Relaxed structures: P63/mmc ScAl3C3(10-12) on R-3m Al4C3(0001)

1 cell of ScAl3C3(10-12) on 6 of Al4C3(0001), with [1-210] along [1-210]; the film is strained by −0.4% and −2.0% in the plane and +0.5% along its normal. The learned potential PET-MAD placed the film on the substrate, for up to three pairs of terminations. DFT then relaxed up to 6 Å on each side of the interface, with the rest of the substrate held and the rest of the film rigid, and the same atoms of each slab alone.

The interface (126 Al, 108 C and 18 Sc atoms), relaxed in r2SCAN+rVV10:
252
Lattice="3.3304 0 0 0 17.3054 0 0 0 64" pbc="T T F"
Al 3.329 1.918 7.767
Al 1.663 4.802 7.767
Al 3.329 7.687 7.767
Al 1.663 10.571 7.767
Al 3.329 13.455 7.767
Al 1.663 16.339 7.767
C 1.663 2.879 8.004
C 3.329 5.763 8.004
C 1.663 8.647 8.004
C 3.329 11.532 8.004
C 1.663 14.416 8.004
C 3.329 17.3 8.004
Al 1.667 2.881 9.945
Al 0.002 5.765 9.945
Al 1.667 8.649 9.945
Al 0.002 11.533 9.945
Al 1.667 14.418 9.945
Al 0.002 17.302 9.945
C 0 1.919 10.952
C 1.665 4.804 10.952
C 0 7.688 10.952
C 1.665 10.572 10.952
C 0 13.456 10.952
C 1.665 16.341 10.952
Al 1.667 0.957 11.934
Al 0.001 3.841 11.934
Al 1.667 6.725 11.934
Al 0.001 9.609 11.934
Al 1.667 12.494 11.934
Al 0.001 15.378 11.934
C 1.665 0.961 13.843
C 0 3.846 13.843
C 1.665 6.73 13.843
C 0 9.614 13.843
C 1.665 12.498 13.843
C 0 15.383 13.843
Al 0 1.923 14.18
Al 1.665 4.807 14.18
Al 0 7.691 14.18
Al 1.665 10.575 14.18
Al 0 13.46 14.18
Al 1.665 16.344 14.18
Al 1.665 0.961 15.999
Al 0 3.846 15.999
Al 1.665 6.73 15.999
Al 0 9.614 15.999
Al 1.665 12.498 15.999
Al 0 15.383 15.999
C 0 1.923 16.336
C 1.665 4.807 16.336
C 0 7.691 16.336
C 1.665 10.575 16.336
C 0 13.46 16.336
C 1.665 16.344 16.336
Al 0 1.923 18.248
Al 1.665 4.807 18.248
Al 0 7.691 18.248
Al 1.665 10.575 18.248
Al 0 13.46 18.248
Al 1.665 16.344 18.248
C 1.665 0.961 19.239
C 0 3.846 19.239
C 1.665 6.73 19.239
C 0 9.614 19.239
C 1.665 12.498 19.239
C 0 15.383 19.239
Al 0 0 20.23
Al 1.665 2.884 20.23
Al 0 5.769 20.23
Al 1.665 8.653 20.23
Al 0 11.537 20.23
Al 1.665 14.421 20.23
C 0 0 22.142
C 1.665 2.884 22.142
C 0 5.769 22.142
C 1.665 8.653 22.142
C 0 11.537 22.142
C 1.665 14.421 22.142
Al 1.665 0.961 22.48
Al 0 3.846 22.48
Al 1.665 6.73 22.48
Al 0 9.614 22.48
Al 1.665 12.498 22.48
Al 0 15.383 22.48
Al 0 0 24.298
Al 1.665 2.884 24.298
Al 0 5.769 24.298
Al 1.665 8.653 24.298
Al 0 11.537 24.298
Al 1.665 14.421 24.298
C 1.665 0.961 24.635
C 0 3.846 24.635
C 1.665 6.73 24.635
C 0 9.614 24.635
C 1.665 12.498 24.635
C 0 15.383 24.635
Al 1.659 1.001 26.536
Al 0.037 3.868 26.514
Al 1.707 6.747 26.531
Al 3.276 9.584 26.578
Al 1.59 12.461 26.573
Al 0.041 15.386 26.568
C 0.053 5.79 27.45
C 1.66 2.881 27.454
C 0.049 17.294 27.537
C 1.679 8.666 27.568
C 3.232 11.544 27.612
C 1.569 14.394 27.658
Al 1.736 4.814 28.443
Al 3.292 2.043 28.519
Al 1.746 16.413 28.508
Al 0.138 7.603 28.571
Al 1.527 10.546 28.632
Al 3.155 13.393 28.596
C 1.881 4.745 30.272
C 3.254 1.976 30.421
C 1.74 16.38 30.43
C 0.317 7.613 30.463
Al 0.108 0.133 30.595
C 1.412 10.581 30.595
C 3.052 13.492 30.645
Al 1.389 14.499 30.577
Al 1.585 2.936 30.813
Al 0.225 5.528 30.83
Al 2 8.67 30.826
Al 3.044 11.538 31.008
C 2.32 16.639 31.96
Al 0.54 7.437 32.45
Al 2.672 13.74 32.784
C 0.605 5.567 32.881
C 2.265 8.439 32.967
Al 0.742 16.275 33.063
Sc 2.481 1.367 33.2
Sc 0.924 10.117 33.263
Al 0.775 3.688 33.454
C 2.608 11.759 33.569
C 0.97 14.403 33.617
Al 2.289 5.757 33.822
Al 0.933 12.598 34.415
C 0.762 0.352 34.584
C 2.439 3.356 34.658
Al 2.423 8.365 34.967
Al 0.85 15.023 35.517
C 2.419 6.495 35.611
C 0.796 9.419 35.597
Al 2.454 -0.001 35.77
Sc 0.776 2.31 35.972
Sc 2.525 10.957 36.068
Al 2.451 4.602 36.246
C 0.847 12.665 36.44
C 2.509 15.446 36.436
Al 0.76 6.677 36.543
Al 2.503 13.605 37.147
C 2.466 1.272 37.403
C 0.788 4.322 37.38
Al 0.812 9.297 37.65
C 0.812 7.431 38.309
C 2.477 10.262 38.339
Al 2.477 16.081 38.304
Al 0.812 0.954 38.564
Sc 2.478 3.259 38.767
Sc 0.813 11.911 38.767
Al 0.811 5.563 38.97
Al 2.477 7.742 39.231
C 2.478 13.56 39.195
C 0.812 16.393 39.225
Al 0.812 14.524 39.884
C 2.476 5.219 40.119
C 0.812 2.228 40.166
Al 2.477 10.226 40.399
C 2.477 8.36 41.058
C 0.812 11.191 41.088
Al 0.812 17.01 41.053
Al 2.477 1.883 41.313
Sc 0.813 4.188 41.516
Sc 2.478 12.84 41.516
Al 2.477 6.492 41.719
C 0.812 14.489 41.944
C 2.477 0.017 41.974
Al 0.812 8.671 41.98
Al 2.478 15.453 42.633
C 2.477 3.157 42.915
C 0.811 6.149 42.868
Al 0.812 11.156 43.148
Al 2.477 0.634 43.802
C 0.812 9.289 43.807
C 2.477 12.121 43.837
Al 0.812 2.812 44.062
Sc 2.478 5.117 44.265
Sc 0.813 13.769 44.265
Al 0.811 7.421 44.468
C 0.812 0.946 44.723
Al 2.477 9.601 44.729
C 2.478 15.418 44.693
Al 0.812 16.382 45.382
C 2.476 7.078 45.617
C 0.812 4.086 45.664
Al 2.477 12.085 45.897
Al 0.812 1.563 46.551
C 2.477 10.219 46.556
C 0.812 13.05 46.586
Al 2.477 3.741 46.811
Sc 0.813 6.046 47.014
Sc 2.478 14.698 47.014
Al 2.477 8.35 47.217
C 0.812 16.348 47.442
C 2.477 1.875 47.472
Al 0.812 10.53 47.478
Al 2.478 0.006 48.131
C 2.477 5.015 48.413
C 0.811 8.007 48.365
Al 0.812 13.014 48.646
Al 2.477 2.492 49.3
C 0.812 11.148 49.305
C 2.477 13.979 49.335
Al 0.812 4.671 49.56
Sc 2.478 6.976 49.763
Sc 0.813 15.627 49.763
Al 0.811 9.28 49.966
C 0.812 2.804 50.221
Al 2.477 11.459 50.227
C 2.478 17.277 50.191
Al 0.812 0.935 50.88
C 2.477 8.953 51.093
C 0.812 5.953 51.163
Al 2.477 13.951 51.352
Al 0.811 3.378 52.065
C 2.475 12.114 52.089
C 0.812 14.818 52.135
Al 2.477 5.564 52.31
Sc 0.813 7.907 52.456
Sc 2.479 16.512 52.545
Al 2.476 10.258 52.664
C 0.811 0.928 52.928
C 2.476 3.726 52.973
Al 0.81 12.701 52.956
Al 2.477 1.85 53.585
C 0.812 9.727 53.792
C 2.478 6.893 53.928
Al 0.811 14.955 54.353
C 2.477 16.054 54.742
Al 0.811 6.261 54.839
Al 2.474 4.147 54.91
C 0.812 13.074 54.925
Sc 2.477 8.934 55.079
Sc 0.812 0.19 55.211
Al 0.811 11.023 55.333
C 2.477 1.93 55.67
C 0.808 4.629 55.757
Al 2.478 12.778 55.84
C 2.477 10.83 56.206
Al 0.81 2.792 56.283

The strained slab of P63/mmc ScAl3C3(10-12) alone (54 Al, 54 C and 18 Sc atoms), relaxed in r2SCAN+rVV10:
126
Lattice="3.3304 0 0 0 17.3054 0 0 0 38.4" pbc="T T F"
Al 0.74 7.441 7.166
C 2.405 16.709 7.226
Al 2.405 14.752 7.624
C 0.74 5.59 7.679
C 2.405 8.298 7.772
Al 0.74 16.496 8.088
Sc 0.74 10.068 8.254
Sc 2.405 1.259 8.372
Al 2.405 6.076 8.537
Al 0.74 3.956 8.598
C 0.74 14.464 8.551
C 2.405 11.493 8.722
Al 0.74 12.598 9.135
C 2.405 3.322 9.526
C 0.74 0.474 9.667
Al 2.405 8.391 9.851
C 2.405 6.507 10.471
C 0.74 9.296 10.535
Al 0.74 14.866 10.504
Al 2.405 17.269 10.788
Sc 2.405 11.025 10.914
Sc 0.74 2.31 10.997
Al 2.405 4.673 11.144
C 0.74 12.709 11.335
Al 0.74 6.888 11.377
C 2.405 15.423 11.382
Al 2.405 13.583 12.105
C 0.74 4.264 12.293
C 2.405 1.273 12.365
Al 0.74 9.29 12.583
C 0.74 7.424 13.241
Al 2.405 16.074 13.237
C 2.405 10.255 13.272
Al 0.74 0.947 13.497
Sc 2.405 3.252 13.699
Sc 0.74 11.904 13.699
Al 0.739 5.556 13.903
C 2.405 13.553 14.128
Al 2.405 7.735 14.163
C 0.74 16.386 14.157
Al 0.74 14.517 14.816
C 0.739 2.221 15.098
C 2.404 5.213 15.051
Al 2.405 10.22 15.332
C 2.405 8.353 15.99
C 0.74 11.185 16.021
Al 0.74 17.003 15.986
Al 2.405 1.876 16.246
Sc 0.74 4.181 16.448
Sc 2.405 12.833 16.448
Al 2.404 6.485 16.652
C 2.405 0.01 16.906
Al 0.74 8.665 16.912
C 0.74 14.482 16.877
Al 2.405 15.446 17.565
C 2.405 3.15 17.847
C 0.739 6.142 17.8
Al 0.74 11.149 18.081
Al 2.405 0.627 18.735
C 0.74 9.282 18.739
C 2.405 12.114 18.77
Al 0.74 2.805 18.995
Sc 2.405 5.11 19.197
Sc 0.74 13.762 19.197
Al 0.739 7.414 19.401
C 2.405 15.412 19.626
C 0.74 0.939 19.655
Al 2.405 9.594 19.661
Al 0.74 16.375 20.314
C 2.404 7.071 20.549
C 0.739 4.079 20.596
Al 2.405 12.078 20.829
Al 0.74 1.556 21.484
C 2.405 10.212 21.488
C 0.74 13.043 21.519
Al 2.405 3.735 21.744
Sc 0.74 6.04 21.946
Sc 2.405 14.691 21.946
Al 2.404 8.343 22.15
C 2.405 1.868 22.404
Al 0.74 10.523 22.41
C 0.74 16.341 22.375
Al 2.405 -0.001 23.063
C 2.405 5.008 23.345
C 0.739 8 23.298
Al 0.74 13.007 23.578
Al 2.405 2.485 24.233
C 0.74 11.141 24.237
C 2.405 13.972 24.268
Al 0.74 4.664 24.493
Sc 2.405 6.969 24.695
Sc 0.74 15.62 24.695
Al 0.739 9.273 24.899
C 2.405 17.27 25.124
C 0.74 2.797 25.153
Al 2.405 11.452 25.159
Al 0.74 0.928 25.812
C 2.405 8.946 26.025
C 0.739 5.946 26.096
Al 2.405 13.945 26.285
Al 0.739 3.371 26.997
C 2.403 12.107 27.021
C 0.74 14.811 27.068
Al 2.405 5.557 27.243
Sc 0.741 7.901 27.388
Sc 2.406 16.505 27.477
Al 2.404 10.251 27.596
C 0.739 0.921 27.86
C 2.404 3.719 27.905
Al 0.738 12.694 27.889
Al 2.405 1.843 28.517
C 0.739 9.72 28.724
C 2.405 6.886 28.861
Al 0.739 14.948 29.285
C 2.405 16.047 29.674
Al 2.401 4.14 29.842
Al 0.739 6.254 29.772
C 0.74 13.068 29.857
Sc 2.405 8.927 30.012
Sc 0.74 0.183 30.143
Al 0.739 11.016 30.265
C 2.404 1.923 30.602
C 0.736 4.622 30.689
Al 2.405 12.771 30.773
C 2.405 10.823 31.139
Al 0.738 2.785 31.216
